Relaxed structures: Imm2 Cu2SnTe3(010) on C2/m CuAl(11-2)

2 cells of Cu2SnTe3(010) on 1 of CuAl(11-2), with [001] along [1-10]; the film is strained by +4.4% and −1.9% in the plane and −1.3% along its normal. The learned potential PET-MAD placed the film on the substrate, for up to three pairs of terminations. DFT then relaxed up to 6 Å on each side of the interface, with the rest of the substrate held and the rest of the film rigid, and the same atoms of each slab alone.

The interface (25 Al, 33 Cu, 4 Sn and 12 Te atoms), relaxed in r2SCAN+rVV10:
74
Lattice="6.3022 0 0 0.0101 8.5358 0 0 0 38.4" pbc="T T F"
Cu 6.159 2.553 7.341
Cu 1.83 1.187 7.725
Al 1.92 3.657 7.88
Al 1.249 7.318 8.028
Al 3.72 8.312 8.085
Cu 3.179 5.827 8.17
Cu 3.994 2.217 8.435
Al 5.208 4.437 8.443
Al 6.101 0.803 8.992
Cu 5.325 6.84 9.02
Cu 1.034 5.375 9.505
Cu 3.105 4.062 10.086
Al 2.356 1.536 10.175
Al 3.083 6.561 10.503
Cu 4.448 0.136 10.65
Al 4.907 2.659 10.745
Cu 5.301 5.136 10.963
Al 0.378 7.273 11.053
Cu 0.333 1.229 11.526
Al 1.137 3.747 11.455
Cu 2.388 8.36 12.068
Al 3.638 4.455 12.62
Cu 4.421 6.973 12.593
Al 4.406 0.922 13.009
Cu 5.765 3.048 13.133
Al 6.196 5.558 13.296
Cu 0.324 8.068 13.459
Al 1.673 1.658 13.582
Cu 1.664 4.139 14.004
Al 2.458 6.676 13.992
Cu 3.704 2.745 14.545
Cu 5.72 1.327 15.121
Al 4.944 7.361 15.138
Al 5.714 3.816 15.542
Cu 0.778 5.975 15.651
Al 1.195 8.454 15.853
Cu 1.656 2.411 15.994
Al 3.008 4.611 16.041
Al 3.751 1.02 16.485
Cu 2.989 7.059 16.596
Cu 5.032 5.688 17.026
Cu 0.776 4.253 17.547
Al 6.259 1.687 17.657
Cu 2.103 0.3 18.186
Al 0.739 6.681 18.161
Al 2.594 2.896 18.289
Cu 2.99 5.277 18.433
Al 4.383 7.456 18.705
Al 5.081 3.894 18.839
Cu 4.336 1.429 19.11
Cu 0.018 0.016 19.66
Cu 1.075 4.457 19.973
Te 1.898 1.589 20.489
Te 2.899 6.35 20.766
Sn 4.69 1.697 21.909
Te 0.33 3.893 22.404
Te 0.152 8.005 22.473
Sn 4.706 5.868 22.821
Te 3.234 1.749 24.483
Cu 1.734 3.789 24.609
Cu 1.7 8.263 24.567
Te 2.929 6.028 24.872
Te 6.228 3.866 26.442
Te 6.232 8.134 26.442
Cu 4.805 1.735 26.57
Cu 4.81 6.003 26.57
Te 3.357 1.734 28.722
Te 3.362 6.002 28.722
Sn 1.474 3.871 28.764
Sn 1.479 8.139 28.764
Cu 5.263 1.741 30.366
Cu 5.268 6.009 30.366
Te 0.063 3.871 31.116
Te 0.068 8.139 31.116

The strained slab of Imm2 Cu2SnTe3(010) alone (8 Cu, 4 Sn and 12 Te atoms), relaxed in r2SCAN+rVV10:
24
Lattice="6.3022 0 0 0.0101 8.5358 0 0 0 25.6" pbc="T T F"
Te 3.188 1.757 7.255
Te 3.193 6.025 7.255
Cu 2.116 3.893 8.007
Cu 2.121 8.161 8.007
Sn 4.611 1.759 9.605
Te 0.214 3.891 9.638
Sn 4.616 6.027 9.605
Te 0.219 8.159 9.638
Cu 1.649 3.888 11.79
Cu 1.654 8.156 11.79
Te 3.062 1.753 11.922
Te 3.067 6.021 11.921
Te 6.22 3.88 13.689
Te 6.225 8.148 13.689
Cu 4.798 1.748 13.817
Cu 4.803 6.016 13.817
Te 3.349 1.748 15.97
Sn 1.466 3.884 16.011
Te 3.354 6.015 15.97
Sn 1.471 8.152 16.011
Cu 5.255 1.754 17.613
Cu 5.26 6.022 17.613
Te 0.055 3.885 18.363
Te 0.06 8.153 18.363

The interface (25 Al, 33 Cu, 4 Sn and 12 Te atoms), relaxed in r2SCAN+rVV10:
74
Lattice="6.3022 0 0 0.0101 8.5358 0 0 0 38.4" pbc="T T F"
Al 3.729 8.333 7.454
Cu 3.199 5.82 7.568
Al 1.278 7.46 7.654
Al 1.531 3.224 7.862
Cu 3.858 2.219 7.96
Al 5.266 4.297 7.952
Al 6.042 1.057 8.262
Cu 5.325 6.798 8.427
Cu 1.033 5.372 8.918
Al 2.221 1.096 9.393
Cu 3.146 4.152 9.502
Al 3.09 6.616 9.893
Cu 4.483 0.145 10.036
Al 4.819 2.637 10.239
Cu 5.314 5.143 10.424
Al 0.372 7.294 10.46
Al 1.15 3.696 10.846
Cu 0.32 1.233 10.945
Cu 2.389 8.354 11.525
Cu 4.427 6.976 12.014
Al 3.626 4.461 12.057
Al 4.406 0.922 12.431
Cu 5.765 3.048 12.555
Al 6.196 5.558 12.717
Cu 0.324 8.068 12.88
Al 1.673 1.658 13.004
Cu 1.668 4.144 13.421
Al 2.45 6.661 13.393
Cu 3.692 2.741 13.995
Cu 5.732 1.333 14.518
Al 4.942 7.36 14.578
Al 5.695 3.83 14.957
Cu 0.77 5.957 15.086
Al 1.223 8.456 15.251
Cu 1.658 2.427 15.437
Al 2.973 4.551 15.563
Al 3.755 1.05 15.929
Cu 2.98 7.034 15.985
Cu 4.992 5.686 16.535
Al 6.218 1.692 16.977
Cu 0.73 4.227 17.001
Al 0.75 6.718 17.488
Cu 2.075 0.334 17.602
Cu 2.858 5.313 17.967
Al 2.336 2.859 18.18
Al 4.897 3.837 18.179
Al 4.164 7.437 18.231
Cu 4.254 1.419 18.418
Cu 6.282 0.093 18.915
Cu 1.043 4.664 19.553
Cu 1.976 7.104 19.589
Cu 2.254 1.013 19.959
Te 6.141 2.342 20.314
Te 5.584 6.544 20.44
Sn 3.703 2.062 22.055
Te 1.841 4.294 22.328
Te 1.853 8.318 22.363
Sn 3.792 6.299 22.648
Te 5.197 2.065 24.525
Cu 0.435 4.112 24.511
Cu 0.368 8.519 24.567
Te 5.445 6.301 24.822
Te 2.167 4.184 26.411
Te 2.171 8.452 26.411
Cu 3.583 2.048 26.539
Cu 3.589 6.316 26.539
Te 5.032 2.049 28.692
Sn 0.618 4.18 28.733
Te 5.037 6.316 28.692
Sn 0.623 8.448 28.733
Cu 3.126 2.042 30.335
Cu 3.131 6.309 30.335
Te 2.029 4.179 31.085
Te 2.034 8.447 31.085

The interface (25 Al, 33 Cu, 4 Sn and 12 Te atoms), relaxed in r2SCAN+rVV10:
74
Lattice="6.3022 0 0 0.0101 8.5358 0 0 0 38.4" pbc="T T F"
Cu 1.863 1.138 7.278
Al 1.257 7.365 7.613
Al 3.765 8.29 7.609
Al 1.709 3.488 7.657
Cu 3.208 5.741 7.714
Cu 3.946 2.247 7.989
Al 5.293 4.324 8.065
Al 6.083 1.038 8.41
Cu 5.335 6.806 8.553
Cu 1.04 5.389 9.025
Al 2.361 1.5 9.749
Cu 3.118 4.082 9.66
Al 3.103 6.582 10.018
Cu 4.489 0.141 10.155
Al 4.886 2.647 10.317
Cu 5.31 5.143 10.527
Al 0.384 7.286 10.576
Al 1.127 3.74 10.98
Cu 0.33 1.224 11.064
Cu 2.393 8.35 11.61
Cu 4.432 6.975 12.132
Al 3.638 4.455 12.16
Al 4.406 0.922 12.55
Cu 5.765 3.048 12.673
Al 6.196 5.558 12.836
Cu 0.324 8.068 12.999
Al 1.673 1.658 13.122
Cu 1.668 4.144 13.539
Al 2.45 6.661 13.511
Cu 3.692 2.749 14.096
Cu 5.717 1.343 14.669
Al 4.937 7.357 14.705
Al 5.7 3.83 15.056
Cu 0.76 5.989 15.162
Al 1.189 8.454 15.389
Cu 1.62 2.417 15.508
Al 2.998 4.585 15.641
Al 3.769 1.026 16.059
Cu 2.992 7.056 16.155
Cu 5.034 5.647 16.63
Cu 0.756 4.293 17.063
Al 6.216 1.78 17.235
Cu 2.031 0.384 17.657
Al 0.786 6.721 17.68
Al 2.466 2.84 17.881
Cu 2.964 5.264 18.039
Al 4.338 7.382 18.364
Cu 4.259 1.438 18.636
Al 5.088 4.005 18.617
Cu 0.035 0.097 19.163
Te 2.517 0.146 20.206
Cu 3.275 3.471 20.154
Te 0.93 4.644 20.343
Cu 3.271 6.096 20.296
Sn 5.872 0.304 21.922
Te 3.976 2.531 22.505
Te 4.077 6.622 22.667
Sn 5.93 4.519 22.847
Te 0.99 0.338 24.518
Cu 2.562 2.348 24.67
Cu 2.514 6.835 24.723
Te 1.332 4.577 24.966
Te 4.337 2.448 26.54
Te 4.342 6.716 26.54
Cu 5.754 0.312 26.668
Cu 5.759 4.58 26.668
Te 0.9 0.313 28.82
Te 0.905 4.58 28.82
Sn 2.788 2.444 28.862
Sn 2.793 6.712 28.862
Cu 5.296 0.306 30.464
Cu 5.301 4.573 30.464
Te 4.199 2.443 31.214
Te 4.204 6.711 31.214
